Relaxed structures: amorphous W77Si23

A learned potential made each cell by melting and quenching, and DFT then relaxed it at 0 K.

A cell of the glass, with its volume free (23 Si and 77 W atoms), relaxed in r2SCAN:
100
Lattice="11.5434 0 0 0 11.5434 0 0 0 11.5434" pbc="T T T"
W 5.486 5.468 0.019
W 7.028 10.444 0.077
W 1.178 0.257 0.453
W 10.937 4.829 0.504
W 2.58 4.553 0.677
W 8.875 8.578 0.733
W 5.236 1.272 0.869
W 1.426 7.15 0.871
Si 6.834 3.282 0.957
W 5.552 8.381 0.951
W 8.02 5.539 1.342
W 0.018 9.514 1.436
W 9.215 2.904 1.614
W 9.34 11.309 1.641
W 0.626 2.707 1.781
W 2.858 9.362 1.863
W 3.719 6.714 2
W 10.693 7.029 2.017
Si 5.156 10.64 2.194
W 2.957 0.459 2.428
W 5.094 4.295 2.35
W 7.299 0.926 2.606
Si 11.422 0.426 2.665
W 7.329 9.603 2.771
W 1.14 5.306 3.04
Si 8.532 7.366 3.045
W 2.945 3.018 3.126
W 6.146 6.618 3.092
W 9.932 4.775 3.338
Si 5.159 1.793 3.351
W 7.402 3.71 3.603
W 10.164 9.337 3.728
Si 1.14 10.285 3.711
W 1.432 7.808 3.768
W 9.85 1.911 4.043
W 4.597 8.491 3.98
W 3.448 5.725 4.382
W 1.24 1.257 4.526
Si 0.173 3.529 4.565
W 5.759 10.85 4.737
W 8.584 11.201 4.811
Si 5.012 3.767 4.943
Si 7.957 5.851 4.953
W 10.277 7.001 4.968
W 7.408 8.457 5.078
W 3.079 10.271 5.27
W 3.858 1.334 5.416
Si 10.999 11.308 5.374
W 6.656 1.602 5.468
W 2.365 3.393 5.814
W 5.6 6.463 5.944
W 0.848 5.771 5.995
W 9.784 4.452 6.174
W 2.992 7.69 6.151
W 0.526 8.991 6.152
Si 8.993 1.923 6.55
W 7.241 4.015 6.474
Si 9.409 9.078 6.495
Si 5.167 9.065 6.585
W 1.53 0.033 7
W 11.535 2.596 7.109
W 3.561 5.24 7.111
W 7.277 10.482 7.119
W 4.972 3.06 7.432
W 4.761 0.009 7.503
W 7.239 7.603 7.659
W 10.001 11.289 7.665
W 10.419 7.138 7.75
Si 1.41 4.42 8.15
Si 8.521 5.441 8.167
W 2.948 9.402 8.214
W 7.096 1.818 8.358
W 2.768 2.272 8.402
W 1.614 7.04 8.432
Si 4.533 7.239 8.401
Si 0.083 9.463 8.624
W 6.17 5.126 8.721
W 9.751 2.025 9.088
W 10.677 4.841 9.172
W 8.866 8.885 9.248
W 5.749 9.465 9.299
Si 3.018 0.043 9.419
W 0.563 0.62 9.385
Si 8.039 11.27 9.367
W 3.459 4.777 9.707
Si 5.602 0.473 9.99
W 5.491 3.023 10.312
W 0.831 3.081 10.316
W 8.182 4.159 10.437
Si 1.208 5.674 10.442
W 6.885 7.402 10.439
W 11.14 7.77 10.587
W 1.568 9.48 10.709
W 10.196 10.668 10.685
Si 9.181 6.409 10.781
W 3.604 7.51 10.811
W 7.959 1.437 11.194
W 2.992 1.97 11.266
W 4.033 10.472 11.375
Si 10.568 1.63 11.458

A cell of the glass, with its volume free (23 Si and 77 W atoms), relaxed in r2SCAN:
100
Lattice="11.5539 0 0 0 11.5539 0 0 0 11.5539" pbc="T T T"
W 6.947 7.805 0.089
W 2.754 7.239 0.296
W 3.777 1.662 0.63
W 0.359 3.34 0.6
W 11.539 8.211 0.648
W 1.064 0.379 0.81
Si 5.812 0.297 0.881
W 9.4 2.648 0.867
W 4.988 6.012 0.869
W 9.967 11.115 0.921
W 7.7 5.265 1.081
Si 4.88 8.687 1.124
W 2.707 9.918 1.292
W 10.312 5.467 1.385
W 6.568 2.786 1.521
W 7.316 9.964 1.595
W 9.048 7.824 1.687
Si 4.218 3.865 2.045
W 1.606 5.611 1.977
W 7.925 0.847 2.444
W 2.054 2.69 2.46
Si 1.602 8.068 2.569
W 0.151 10.131 2.602
W 10.886 1.51 2.86
W 6.423 7.438 2.919
W 4.767 10.351 3.04
W 3.784 7.211 3.218
W 8.896 3.513 3.348
W 10.934 7.174 3.385
Si 9.275 10.579 3.42
W 2.268 0.225 3.468
W 4.657 1.552 3.49
W 6.083 4.748 3.463
Si 8.524 5.95 3.51
W 0.074 4.212 3.596
Si 6.82 2.372 4.162
W 3.179 4.46 4.384
Si 1.346 6.209 4.439
W 8.453 8.33 4.46
W 6.86 10.722 4.742
Si 1.296 2.25 4.847
W 2.23 9.354 4.77
Si 10.896 9.065 4.851
W 11.276 11.541 4.928
W 8.687 1.05 5.101
Si 4.987 6.165 5.161
W 4.938 8.736 5.386
Si 4.271 11.178 5.423
W 10.551 2.762 5.571
Si 5.34 3.678 5.674
W 9.972 5.626 5.703
W 3.536 2.007 6.01
W 7.899 3.745 5.986
W 7.244 6.474 6.002
Si 9.175 10.306 5.993
W 2.91 7.014 6.092
W 1.813 0.016 6.371
W 6.084 1.261 6.535
W 0.9 4.692 6.488
W 0.406 7.449 6.525
Si 7.192 8.922 6.56
W 11.422 9.939 7.161
W 3.403 4.509 7.276
W 10.393 0.774 7.526
W 9.456 7.946 7.509
W 1.263 2.156 7.727
W 5.112 6.884 7.741
W 2.773 9.241 7.73
W 5.371 10.09 7.771
Si 3.7 0.357 8.027
Si 8.134 2.011 8.009
W 10.214 3.532 8.018
W 5.952 3.871 8.141
W 8.391 5.453 8.21
W 8.115 10.909 8.187
Si 10.978 5.973 8.401
W 2.087 6.716 8.666
W 7.181 8.115 8.892
W 1.223 11.293 9.11
W 3.707 2.612 9.184
W 6.039 1.191 9.274
W 1.174 4.129 9.313
W 11.488 8.446 9.335
Si 10.363 10.904 9.643
Si 4.037 5.425 9.688
W 6.492 5.822 10.028
W 10.846 1.764 10.145
W 4.493 8.221 10.071
W 7.915 3.312 10.252
Si 2.043 9.206 10.382
Si 1.784 1.863 10.514
Si 10.252 4.292 10.476
W 9.31 6.687 10.494
W 6.259 10.219 10.464
W 3.681 11.154 10.461
W 8.928 9.278 10.624
W 8.176 0.564 10.93
W 0.499 6.072 10.851
W 5.38 3.604 10.981
W 2.771 4.203 11.534

A cell of the glass, with its volume free (23 Si and 77 W atoms), relaxed in r2SCAN:
100
Lattice="11.5668 0 0 0 11.5668 0 0 0 11.5668" pbc="T T T"
Si 5.168 10.966 0.01
W 0.824 10.477 0.08
Si 8.018 2.7 0.274
Si 3.827 3.369 0.384
W 2.109 7.683 0.384
W 4.724 8.47 0.361
Si 8.804 7.646 0.466
W 11.091 3.499 0.637
W 7.163 9.551 0.659
W 10.054 1.04 0.891
W 1.936 4.902 0.914
W 8.069 5.255 0.863
W 10.886 6.185 1.317
W 9.791 9.992 1.32
W 1.693 1.994 1.445
W 4.449 5.864 1.377
W 2.944 10.473 1.587
W 4.389 1.225 1.749
W 7.192 0.766 1.972
W 6.056 3.406 2.15
W 6.58 7.412 2.205
W 0.737 8.655 2.347
W 9.128 3.334 2.55
W 0.476 11.342 2.63
W 5.424 10.311 2.765
Si 9.88 7.856 2.851
Si 11.289 2.126 2.981
Si 2.138 6.369 2.966
W 3.373 3.592 3.106
W 0.462 4.472 3.11
W 3.695 8.309 3.089
W 8.077 9.611 3.347
W 9.447 0.499 3.406
W 7.283 5.352 3.697
W 2.796 0.732 3.832
W 4.599 5.854 3.93
Si 9.805 5.22 4.076
W 5.257 1.477 4.201
W 10.707 9.666 4.486
W 7.75 2.44 4.582
W 0.065 6.875 4.607
W 1.977 9.879 4.602
Si 7.045 11.43 4.562
Si 1.57 2.775 4.694
W 6.005 8.037 4.717
Si 5.657 3.82 4.882
W 8.598 7.403 4.948
W 0.25 0.708 5.104
W 10.601 3.047 5.407
W 2.071 5.047 5.48
W 4.637 10.704 5.622
W 3.085 7.535 5.76
W 9.224 0.178 5.894
W 3.804 2.738 6.164
Si 0.777 8.587 6.349
Si 2.471 0.275 6.423
Si 7.287 4.861 6.541
W 4.957 5.721 6.534
W 9.659 5.652 6.624
W 7.462 9.73 6.553
W 6.389 0.954 6.807
Si 5.176 8.592 6.905
W 9.871 8.609 7.023
W 8.559 2.737 7.174
W 0.093 10.761 7.159
W 1.42 2.398 7.271
W 0.474 6.475 7.43
W 2.816 9.584 7.555
Si 10.712 1.478 7.719
W 7.301 7.262 7.718
W 2.806 4.99 8.014
W 5.614 3.211 8.066
W 11.162 4.139 8.198
W 4.245 0.475 8.348
W 8.609 11.541 8.329
Si 5.679 5.542 8.874
W 1.579 0.249 8.985
W 6.049 10.121 8.981
W 8.106 4.708 9.103
Si 2.317 7.417 9.107
W 4.684 7.779 9.085
Si 7.369 1.982 9.25
Si 3.503 2.703 9.16
W 9.719 6.918 9.153
W 0.429 8.956 9.183
W 9.813 2.399 9.875
W 8.668 9.214 9.863
W 10.532 11.109 9.944
W 1.398 3.407 10.126
W 0.614 5.981 10.222
W 3.135 9.822 10.278
W 3.642 5.631 10.485
Si 9.967 4.893 10.608
W 6.755 7.077 10.639
W 7.906 0.181 10.941
Si 0.419 1.355 10.921
W 3.049 0.907 11.001
W 5.662 1.801 10.978
W 6.054 4.346 11.018
Si 11.093 8.251 11.366

A cell of the glass, with its volume free (23 Si and 77 W atoms), relaxed in r2SCAN:
100
Lattice="11.5178 0 0 0 11.5178 0 0 0 11.5178" pbc="T T T"
W 10.978 8.998 0.108
W 7.263 0.261 0.254
W 3.133 6.504 0.298
W 6.398 7.392 0.254
W 0.343 0.322 0.406
Si 9.587 4.155 0.396
W 4.848 10.597 0.373
W 4.501 2.122 0.667
W 0.801 4.949 0.767
W 9.372 6.713 0.946
W 8.146 9.282 0.868
Si 1.81 2.335 1.151
Si 3.369 4.306 1.635
W 0.869 7.458 1.666
W 9.801 11.284 1.787
W 7.593 5.119 1.865
W 3.829 8.583 1.864
W 2.827 11.433 1.865
W 7.981 2.108 2.076
W 10.664 2.648 2.064
Si 0.572 10.019 2.161
Si 5.738 0.786 2.276
W 4.979 6.169 2.317
W 5.716 3.5 2.744
W 9.942 8.542 2.827
W 6.908 8.097 3.009
W 10.726 5.367 3.082
W 7.626 10.797 3.114
W 1.485 3.718 3.218
W 0.655 0.936 3.347
Si 2.523 6.768 3.398
W 3.705 1.942 3.522
W 4.679 10.532 3.644
Si 8.687 6.588 3.9
W 2.115 9.219 3.963
W 9.421 1.304 4.177
W 8.378 3.899 4.259
W 3.711 4.832 4.388
Si 6.287 5.443 4.466
W 6.584 1.36 4.577
W 0.16 7.401 4.618
W 4.776 7.69 4.611
W 10.708 10.366 4.562
Si 2.481 0.04 4.726
Si 8.451 9.185 4.843
W 11.019 3.177 4.922
W 1.144 5.101 5.355
W 6.228 9.825 5.549
W 2.198 2.452 5.809
W 5.181 3.341 5.843
Si 10.07 5.497 5.832
W 7.257 7.266 6.036
W 2.733 7.163 6.122
W 8.31 0.017 6.187
W 4.481 0.699 6.161
W 3.556 9.763 6.212
W 11.37 0.792 6.327
W 9.963 8.116 6.384
Si 9.096 2.553 6.544
W 0.786 9.515 6.507
W 7.433 4.693 6.764
Si 5.033 5.908 6.771
Si 2.148 0.066 7.217
W 6.736 2.074 7.437
W 2.911 4.449 7.386
W 11.228 3.834 7.616
W 0.604 6.563 7.62
W 5.086 8.407 7.74
Si 10.113 10.611 7.694
Si 6.099 11.001 7.794
W 8.024 9.169 7.952
Si 4.047 2.348 8.096
W 9.098 6.257 8.127
W 1.503 2.138 8.504
W 2.273 8.695 8.514
Si 10.534 1.464 8.802
W 5.597 4.185 8.81
W 10.862 8.508 8.934
W 8.053 0.658 9.047
W 6.483 6.709 8.983
W 3.587 6.323 9.064
W 3.84 10.675 9.066
W 8.941 3.523 9.175
W 0.694 10.981 9.236
Si 1.322 4.85 9.398
W 5.434 1.135 9.844
W 6.555 9.712 9.998
W 10.615 5.864 10.222
Si 8.628 7.938 10.216
Si 1.22 7.287 10.348
W 9.457 10.548 10.326
Si 4.331 8.419 10.388
W 3.17 3.633 10.464
W 0.181 2.911 10.646
Si 7.87 5.439 10.636
W 2.643 0.883 10.704
W 7.143 2.999 11.131
W 9.485 1.627 11.238
W 2.146 9.572 11.34
W 5.335 4.901 11.352

A cell of the glass, with its volume free (23 Si and 77 W atoms), relaxed in r2SCAN:
100
Lattice="11.5441 0 0 0 11.5441 0 0 0 11.5441" pbc="T T T"
Si 2.187 3.978 0.098
Si 11.238 7.629 0.347
W 7.757 0.57 0.46
W 10.322 0.4 0.736
Si 9.048 2.709 0.924
W 6.587 3.074 0.908
W 4.562 5.244 0.931
W 2.188 6.342 1.041
W 6.736 7.633 1.049
Si 7.805 5.325 1.094
W 10.416 5.096 1.327
Si 3.082 0.03 1.414
Si 4.47 9.506 1.447
Si 1.452 1.974 1.61
W 2.041 8.894 1.654
W 3.869 2.676 1.896
W 9.197 7.328 2.059
W 10.893 9.545 2.076
W 5.559 0.157 2.204
W 1.162 4.305 2.512
W 8.268 10.068 2.487
W 10.729 2.368 2.694
W 4.661 7.325 2.73
W 0.938 11.466 2.804
W 0.32 6.979 3.039
W 8.221 1.198 3.229
W 8.521 4.107 3.199
W 6.002 4.805 3.241
Si 5.914 2.323 3.3
Si 3.474 4.957 3.252
Si 6.055 9.395 3.362
W 3.492 10.163 3.71
Si 3.308 1.06 3.961
W 7.32 7.181 4.137
Si 0.876 9.301 4.198
W 2.644 7.442 4.322
W 9.979 8.501 4.337
W 10.34 11.489 4.413
W 0.909 2.364 4.547
W 10.212 5.594 4.62
W 6.103 0.174 4.828
W 4.158 3.099 5.135
W 1.83 5.08 5.082
W 9.649 2.687 5.205
W 4.882 5.767 5.346
W 7.881 9.658 5.348
W 6.888 2.788 5.473
W 4.871 8.779 5.48
W 1.376 11.488 5.532
W 7.915 5.135 5.924
W 0.334 7.17 6.074
W 2.223 9.245 6.376
W 4.006 -0.001 6.466
W 8.613 0.481 6.568
W 11.528 3.924 6.565
W 10.881 9.867 6.571
Si 2.127 2.144 6.685
W 9.132 7.471 6.652
W 6.429 7.409 6.897
W 3.277 6.86 7.104
Si 3.204 4.359 7.173
W 11.139 1.297 7.283
W 6.19 10.222 7.345
Si 6.392 1.317 7.528
W 8.568 3.222 7.698
W 5.719 4.468 7.74
Si 8.595 9.561 7.874
W 10.169 5.606 8.117
Si 1.192 5.832 8.095
W 4.133 2.204 8.234
W 2.032 0.146 8.409
W 4.014 9.077 8.43
Si 7.726 5.877 8.523
Si 1.145 9.397 8.636
Si 5.113 6.796 8.906
W 1.705 3.217 9.015
Si 10.812 3.342 8.978
W 10.602 8.089 9.141
W 10.299 10.795 9.114
Si 4.751 11.353 9.055
W 7.439 11.238 9.436
W 7.022 8.261 9.568
W 3.154 5.533 9.739
W 6.784 2.528 9.751
Si 0.208 1.05 9.939
W 9.305 1.59 9.855
W 8.931 4.262 10.426
W 0.189 5.523 10.429
W 1.808 7.762 10.375
W 4.391 3.381 10.553
W 6.34 5.409 10.583
W 3.209 10.176 10.748
W 8.986 6.805 10.786
W 2.443 1.411 10.878
W 0.513 10.093 11.124
W 5.11 0.923 11.211
W 4.422 7.716 11.225
W 9.15 9.416 11.352
W 6.251 9.999 11.415
W 11.417 3.003 11.453

A cell of the glass, with its volume free (23 Si and 77 W atoms), relaxed in r2SCAN:
100
Lattice="11.565 0 0 0 11.565 0 0 0 11.565" pbc="T T T"
Si 6.231 2.647 0.221
W 7.868 9.575 0.339
Si 8.35 4.882 0.559
W 5.445 10.764 0.575
W 10.327 8.724 0.659
Si 0.745 0.483 0.789
W 1.533 7.976 0.828
W 8.697 2.379 1.027
W 1.386 2.92 1.054
W 2.719 10.487 1.142
W 4.24 1.468 1.345
W 10.64 6.285 1.354
W 7.304 7 1.352
W 4.397 8.361 1.941
Si 10.779 3.858 2
Si 4.987 5.747 1.953
Si 8.994 10.818 2.11
W 6.914 0.991 2.512
W 6.747 3.949 2.49
W 11.527 10.289 2.477
W 1.901 5.603 2.619
W 10.424 1.289 2.793
W 6.822 9.661 2.843
W 2.126 0.769 2.997
Si 2.793 3.244 3.014
Si 0.245 7.857 3.032
W 9.166 8.261 3.048
Si 4.563 10.912 3.018
Si 8.54 5.712 3.151
W 2.305 9.33 3.475
W 9.041 3.342 3.947
Si 3.692 6.857 3.909
W 4.623 1.75 4.006
W 6.395 6.952 3.974
W 0.41 3.037 4.054
W 4.575 4.463 4.118
W 10.967 5.737 4.05
W 9.142 10.958 4.525
W 0.404 0.13 4.859
W 4.824 8.959 4.851
W 6.778 2.461 5.104
Si 7.879 8.769 5.131
W 6.344 11.284 5.084
W 1.635 7.471 5.218
W 2.07 4.86 5.277
W 10.614 8.784 5.266
W 3.363 11.123 5.315
Si 6.597 5.01 5.542
W 2.487 2.181 5.559
W 8.755 6.244 5.696
W 9.738 1.636 5.751
Si 1.392 9.802 6.098
W 10.771 4.106 6.304
W 4.437 6.409 6.327
Si 11.176 6.542 6.514
W 4.694 3.82 6.784
W 4.757 1.289 6.901
Si 0.496 1.534 6.99
W 8.149 3.648 7.022
W 6.531 7.97 6.996
W 8.256 10.443 7.042
W 10.876 10.759 7.215
W 3.334 8.724 7.303
Si 2.245 6.467 7.423
W 5.361 10.373 7.416
Si 1.913 3.666 7.519
W 9.191 7.98 7.686
W 7.191 1.189 7.781
W 0.415 8.407 7.941
W 6.675 5.538 8.19
W 2.557 11.094 8.181
W 10.497 2.89 8.568
W 0.475 5.333 8.65
Si 9.395 5.417 8.626
Si 3.451 2.314 8.798
Si 9.286 0.596 8.91
W 5.858 3.086 9.15
W 3.674 5.079 9.054
W 5.048 7.491 9.088
W 0.203 0.458 9.382
W 6.793 9.8 9.484
W 9.71 9.713 9.583
W 5.049 0.559 9.703
W 2.135 7.536 9.749
W 1.403 3.064 9.93
W 8.266 3.425 9.977
W 3.793 9.728 10.06
W 8.084 7.248 10.188
W 10.897 7.178 10.187
W 0.901 9.858 10.716
W 7.582 0.612 10.79
W 2.668 0.775 10.769
W 6.096 5.266 10.932
W 10.582 4.499 10.97
Si 10.865 2.101 11.147
W 3.837 3.526 11.181
Si 5.757 8.278 11.33
W 1.499 5.372 11.377
W 3.814 6.611 11.535
W 10.049 11.403 11.55
